Relaxed structures from a DFT study of atomic F adsorbed on Ru(0001) precovered with 3.9 CO per nm²

They can include metastable forms and reference structures, such as a clean host or a free molecule. Learned potentials proposed many of the starting structures, and made any amorphous part.

A slab (C4FO4Ru64), relaxed in rev-vdW-DF2 with the first 32 atoms held:
73
Lattice="10.8425 0 0 -5.4212 9.3898 0 0 0 22.5" pbc="T T F"
Ru 0 1.565 6
Ru 2.711 1.565 6
Ru 5.421 1.565 6
Ru 8.132 1.565 6
Ru -1.355 3.912 6
Ru 1.355 3.912 6
Ru 4.066 3.912 6
Ru 6.777 3.912 6
Ru -2.711 6.26 6
Ru 0 6.26 6
Ru 2.711 6.26 6
Ru 5.421 6.26 6
Ru -4.066 8.607 6
Ru -1.355 8.607 6
Ru 1.355 8.607 6
Ru 4.066 8.607 6
Ru 1.355 0.783 8.138
Ru 4.066 0.783 8.138
Ru 6.777 0.783 8.138
Ru 9.487 0.783 8.138
Ru 0 3.13 8.138
Ru 2.711 3.13 8.138
Ru 5.421 3.13 8.138
Ru 8.132 3.13 8.138
Ru -1.355 5.477 8.138
Ru 1.355 5.477 8.138
Ru 4.066 5.477 8.138
Ru 6.777 5.477 8.138
Ru -2.711 7.825 8.138
Ru 0 7.825 8.138
Ru 2.711 7.825 8.138
Ru 5.421 7.825 8.138
Ru 2.73 1.573 10.247
Ru 0.023 6.263 10.246
Ru 0.008 1.561 10.257
Ru 5.428 1.556 10.268
Ru 8.124 1.552 10.263
Ru -1.349 3.912 10.258
Ru 1.352 3.904 10.299
Ru 4.067 3.912 10.267
Ru 6.795 3.917 10.27
Ru 2.716 6.249 10.267
Ru -2.71 6.258 10.269
Ru 5.424 6.251 10.278
Ru -4.061 8.598 10.268
Ru -1.355 8.599 10.273
Ru 1.357 8.606 10.268
Ru 4.085 8.61 10.271
Ru 4.083 0.761 12.321
Ru 6.741 0.758 12.319
Ru 9.489 0.816 12.319
Ru -0.009 3.121 12.322
Ru 2.717 3.148 12.329
Ru 8.164 3.103 12.322
Ru 1.373 5.464 12.329
Ru 4.068 5.473 12.322
Ru 6.768 5.51 12.329
Ru -2.711 7.822 12.32
Ru -0.003 7.845 12.322
Ru 5.444 7.789 12.327
Ru 1.385 0.778 12.44
Ru 5.423 3.13 12.442
Ru -1.341 5.504 12.442
Ru 2.715 7.82 12.442
F 9.442 2.325 13.987
C 1.369 0.772 14.333
C 5.416 3.13 14.336
C -1.368 5.494 14.335
C 2.701 7.822 14.336
O 1.35 0.767 15.489
O 5.414 3.126 15.493
O -1.391 5.479 15.491
O 2.69 7.827 15.493

A slab (C4FO4Ru64), relaxed in rev-vdW-DF2 with the first 32 atoms held:
73
Lattice="10.8425 0 0 -5.4212 9.3898 0 0 0 22.5" pbc="T T F"
Ru 0 1.565 6
Ru 2.711 1.565 6
Ru 5.421 1.565 6
Ru 8.132 1.565 6
Ru -1.355 3.912 6
Ru 1.355 3.912 6
Ru 4.066 3.912 6
Ru 6.777 3.912 6
Ru -2.711 6.26 6
Ru 0 6.26 6
Ru 2.711 6.26 6
Ru 5.421 6.26 6
Ru -4.066 8.607 6
Ru -1.355 8.607 6
Ru 1.355 8.607 6
Ru 4.066 8.607 6
Ru 1.355 0.783 8.138
Ru 4.066 0.783 8.138
Ru 6.777 0.783 8.138
Ru 9.487 0.783 8.138
Ru 0 3.13 8.138
Ru 2.711 3.13 8.138
Ru 5.421 3.13 8.138
Ru 8.132 3.13 8.138
Ru -1.355 5.477 8.138
Ru 1.355 5.477 8.138
Ru 4.066 5.477 8.138
Ru 6.777 5.477 8.138
Ru -2.711 7.825 8.138
Ru 0 7.825 8.138
Ru 2.711 7.825 8.138
Ru 5.421 7.825 8.138
Ru 0.01 1.56 10.26
Ru 2.723 1.563 10.26
Ru 5.419 1.565 10.262
Ru 8.134 1.553 10.254
Ru -1.353 3.914 10.257
Ru 1.349 3.904 10.29
Ru 4.075 3.909 10.289
Ru 6.789 3.903 10.277
Ru 2.712 6.247 10.262
Ru -2.71 6.26 10.258
Ru 0.019 6.265 10.255
Ru 5.421 6.259 10.279
Ru -4.064 8.593 10.268
Ru -1.347 8.599 10.259
Ru 1.352 8.597 10.254
Ru 4.077 8.614 10.269
Ru 4.064 0.78 12.319
Ru 9.492 0.81 12.317
Ru -0.021 3.118 12.322
Ru 2.733 3.14 12.328
Ru 5.404 3.146 12.328
Ru 8.158 3.114 12.324
Ru 1.367 5.459 12.33
Ru 4.081 5.453 12.323
Ru 6.756 5.488 12.327
Ru -2.709 7.821 12.319
Ru -0.016 7.829 12.325
Ru 5.444 7.793 12.327
Ru 1.376 0.768 12.439
Ru 6.736 0.783 12.428
Ru -1.347 5.507 12.439
Ru 2.716 7.789 12.435
F 9.47 2.348 13.98
C 1.353 0.766 14.332
C 6.629 0.985 14.311
C -1.36 5.491 14.333
C 2.802 7.606 14.319
O 1.331 0.766 15.488
O 6.575 1.101 15.46
O -1.368 5.475 15.489
O 2.847 7.505 15.471

A slab (C4FO4Ru64), relaxed in rev-vdW-DF2 with the first 32 atoms held:
73
Lattice="10.8425 0 0 -5.4212 9.3898 0 0 0 22.5" pbc="T T F"
Ru 0 1.565 6
Ru 2.711 1.565 6
Ru 5.421 1.565 6
Ru 8.132 1.565 6
Ru -1.355 3.912 6
Ru 1.355 3.912 6
Ru 4.066 3.912 6
Ru 6.777 3.912 6
Ru -2.711 6.26 6
Ru 0 6.26 6
Ru 2.711 6.26 6
Ru 5.421 6.26 6
Ru -4.066 8.607 6
Ru -1.355 8.607 6
Ru 1.355 8.607 6
Ru 4.066 8.607 6
Ru 1.355 0.783 8.138
Ru 4.066 0.783 8.138
Ru 6.777 0.783 8.138
Ru 9.487 0.783 8.138
Ru 0 3.13 8.138
Ru 2.711 3.13 8.138
Ru 5.421 3.13 8.138
Ru 8.132 3.13 8.138
Ru -1.355 5.477 8.138
Ru 1.355 5.477 8.138
Ru 4.066 5.477 8.138
Ru 6.777 5.477 8.138
Ru -2.711 7.825 8.138
Ru 0 7.825 8.138
Ru 2.711 7.825 8.138
Ru 5.421 7.825 8.138
Ru 4.086 3.92 10.247
Ru 1.379 8.611 10.246
Ru 0.02 1.568 10.271
Ru 2.716 1.556 10.268
Ru 5.422 1.557 10.273
Ru 8.134 1.564 10.268
Ru -1.363 3.9 10.263
Ru 1.364 3.909 10.257
Ru 6.784 3.903 10.267
Ru -2.692 6.265 10.27
Ru 0.006 6.26 10.258
Ru 2.707 6.252 10.298
Ru 5.422 6.259 10.267
Ru -4.063 8.599 10.278
Ru -1.355 8.605 10.269
Ru 4.072 8.597 10.267
Ru 1.379 0.748 12.327
Ru 4.066 0.78 12.32
Ru 6.774 0.803 12.322
Ru 5.439 3.109 12.321
Ru 8.097 3.106 12.319
Ru 0.002 3.163 12.32
Ru -1.323 5.451 12.322
Ru 1.346 5.469 12.321
Ru 4.073 5.497 12.328
Ru 2.729 7.812 12.329
Ru 5.424 7.822 12.322
Ru -2.718 7.857 12.329
Ru 9.492 0.778 12.442
Ru 2.741 3.127 12.441
Ru 6.778 5.478 12.442
Ru 0.016 7.852 12.443
F -0.046 4.672 13.987
C 9.473 0.779 14.336
C 2.736 3.152 14.333
C 6.759 5.48 14.336
C 0.013 7.842 14.335
O 9.459 0.784 15.493
O 2.726 3.17 15.489
O 6.749 5.479 15.492
O 0.01 7.828 15.491

A slab (C4FO4Ru64), relaxed in rev-vdW-DF2 with the first 32 atoms held:
73
Lattice="10.8425 0 0 -5.4212 9.3898 0 0 0 22.5" pbc="T T F"
Ru 0 1.565 6
Ru 2.711 1.565 6
Ru 5.421 1.565 6
Ru 8.132 1.565 6
Ru -1.355 3.912 6
Ru 1.355 3.912 6
Ru 4.066 3.912 6
Ru 6.777 3.912 6
Ru -2.711 6.26 6
Ru 0 6.26 6
Ru 2.711 6.26 6
Ru 5.421 6.26 6
Ru -4.066 8.607 6
Ru -1.355 8.607 6
Ru 1.355 8.607 6
Ru 4.066 8.607 6
Ru 1.355 0.783 8.138
Ru 4.066 0.783 8.138
Ru 6.777 0.783 8.138
Ru 9.487 0.783 8.138
Ru 0 3.13 8.138
Ru 2.711 3.13 8.138
Ru 5.421 3.13 8.138
Ru 8.132 3.13 8.138
Ru -1.355 5.477 8.138
Ru 1.355 5.477 8.138
Ru 4.066 5.477 8.138
Ru 6.777 5.477 8.138
Ru -2.711 7.825 8.138
Ru 0 7.825 8.138
Ru 2.711 7.825 8.138
Ru 5.421 7.825 8.138
Ru 5.414 1.563 10.248
Ru 1.369 3.917 10.248
Ru 5.433 6.244 10.249
Ru 0.006 1.546 10.254
Ru 2.715 1.563 10.278
Ru 8.152 1.569 10.254
Ru -1.356 3.912 10.281
Ru 4.073 3.909 10.3
Ru 6.783 3.905 10.275
Ru 0.005 6.248 10.262
Ru -2.709 6.262 10.264
Ru 2.722 6.26 10.275
Ru -4.055 8.607 10.277
Ru -1.344 8.608 10.263
Ru 1.363 8.597 10.278
Ru 4.059 8.61 10.255
Ru 1.384 0.796 12.323
Ru 4.046 0.786 12.319
Ru 9.489 0.779 12.318
Ru 8.108 3.141 12.324
Ru -1.371 5.499 12.321
Ru 1.377 5.496 12.316
Ru 6.787 5.452 12.317
Ru -2.674 7.827 12.325
Ru -0.009 7.792 12.322
Ru 2.714 7.793 12.322
Ru 6.79 0.792 12.438
Ru 0.006 3.113 12.44
Ru 2.69 3.111 12.39
Ru 5.445 3.12 12.392
Ru 4.065 5.502 12.395
Ru 5.41 7.826 12.439
C 4.085 3.9 13.792
F -1.372 7.051 13.991
C 6.776 0.776 14.332
C -0.023 3.15 14.334
C 5.429 7.846 14.333
O 4.052 3.914 14.984
O 6.767 0.761 15.488
O -0.043 3.175 15.489
O 5.445 7.861 15.489

A slab (C4FO4Ru64), relaxed in rev-vdW-DF2 with the first 32 atoms held:
73
Lattice="10.8425 0 0 -5.4212 9.3898 0 0 0 22.5" pbc="T T F"
Ru 0 1.565 6
Ru 2.711 1.565 6
Ru 5.421 1.565 6
Ru 8.132 1.565 6
Ru -1.355 3.912 6
Ru 1.355 3.912 6
Ru 4.066 3.912 6
Ru 6.777 3.912 6
Ru -2.711 6.26 6
Ru 0 6.26 6
Ru 2.711 6.26 6
Ru 5.421 6.26 6
Ru -4.066 8.607 6
Ru -1.355 8.607 6
Ru 1.355 8.607 6
Ru 4.066 8.607 6
Ru 1.355 0.783 8.138
Ru 4.066 0.783 8.138
Ru 6.777 0.783 8.138
Ru 9.487 0.783 8.138
Ru 0 3.13 8.138
Ru 2.711 3.13 8.138
Ru 5.421 3.13 8.138
Ru 8.132 3.13 8.138
Ru -1.355 5.477 8.138
Ru 1.355 5.477 8.138
Ru 4.066 5.477 8.138
Ru 6.777 5.477 8.138
Ru -2.711 7.825 8.138
Ru 0 7.825 8.138
Ru 2.711 7.825 8.138
Ru 5.421 7.825 8.138
Ru 2.718 1.573 10.247
Ru -1.352 8.592 10.25
Ru 0.008 1.563 10.261
Ru 5.434 1.567 10.262
Ru 8.127 1.552 10.274
Ru -1.35 3.914 10.252
Ru 1.355 3.906 10.303
Ru 4.072 3.9 10.284
Ru 6.787 3.916 10.289
Ru 2.714 6.249 10.259
Ru -2.708 6.257 10.265
Ru 0.021 6.269 10.253
Ru 5.42 6.262 10.279
Ru -4.054 8.598 10.266
Ru 1.348 8.61 10.254
Ru 4.083 8.606 10.269
Ru 6.765 0.779 12.312
Ru 9.481 0.812 12.316
Ru -0.017 3.127 12.322
Ru 5.434 3.146 12.329
Ru 8.146 3.103 12.332
Ru 2.726 3.157 12.336
Ru 1.372 5.471 12.329
Ru 4.074 5.457 12.326
Ru 6.757 5.498 12.327
Ru -2.721 7.814 12.321
Ru 0.006 7.827 12.317
Ru 5.446 7.794 12.327
Ru 1.354 0.775 12.431
Ru 4.096 0.788 12.448
Ru -1.343 5.51 12.442
Ru 2.709 7.817 12.444
F 9.426 2.354 13.986
C 1.168 0.755 14.316
C 4.335 0.791 14.325
C -1.356 5.506 14.335
C 2.704 7.825 14.337
O 1.051 0.741 15.466
O 4.476 0.79 15.474
O -1.366 5.501 15.491
O 2.701 7.834 15.493
